Relaxed crystal structures

BaBrCl (Pnma), relaxed in r2SCAN0:
{"group": "Pnma", "cell": {"a": 8.032, "b": 4.971, "c": 10.077}, "sites": [["Ba", "4c", 0.2298, 0.25, 0.099], ["Br", "4c", 0.141, 0.25, 0.4135], ["Cl", "4c", 0.5055, 0.25, 0.6533]]}

BaCl2 (Fm-3m), relaxed in r2SCAN0:
{"group": "Fm-3m", "cell": {"a": 7.328}, "sites": [["Ba", "4a", 0, 0, 0], ["Cl", "8c", 0.25, 0.25, 0.25]]}

BaCl2 (Pnma), relaxed in r2SCAN0:
{"group": "Pnma", "cell": {"a": 7.894, "b": 4.739, "c": 9.449}, "sites": [["Ba", "4c", 0.2492, 0.25, 0.1175], ["Cl", "4c", 0.1428, 0.25, 0.4301], ["Cl", "4c", 0.5281, 0.25, 0.6694]]}

Ba2SrCl6 (Immm), relaxed in r2SCAN0:
{"group": "Immm", "cell": {"a": 5.105, "b": 15.26, "c": 7.224}, "sites": [["Sr", "2a", 0, 0, 0], ["Ba", "4g", 0, 0.3348, 0], ["Cl", "4j", 0.5, 0, 0.2384], ["Cl", "8l", 0, 0.1622, 0.2443]]}

Ba2MgCl6 (Fm-3m), relaxed in r2SCAN0:
{"group": "Fm-3m", "cell": {"a": 9.698}, "sites": [["Mg", "4a", 0, 0, 0], ["Ba", "8c", 0.25, 0.25, 0.25], ["Cl", "24e", 0.2498, 0, 0]]}

Ba2MgCl6 (P-31m), relaxed in r2SCAN0:
{"group": "P-31m", "cell": {"a": 7.384, "c": 5.884}, "sites": [["Mg", "1a", 0, 0, 0], ["Ba", "2d", "1/3", "2/3", 0.5], ["Cl", "6k", 0.2915, 0, 0.2324]]}

BaCl2 (P-62m), relaxed in r2SCAN0:
{"group": "P-62m", "cell": {"a": 8.087, "c": 4.649}, "sites": [["Ba", "1b", 0, 0, 0.5], ["Ba", "2c", "1/3", "2/3", 0], ["Cl", "3f", 0.2563, 0, 0], ["Cl", "3g", 0.5892, 0, 0.5]]}
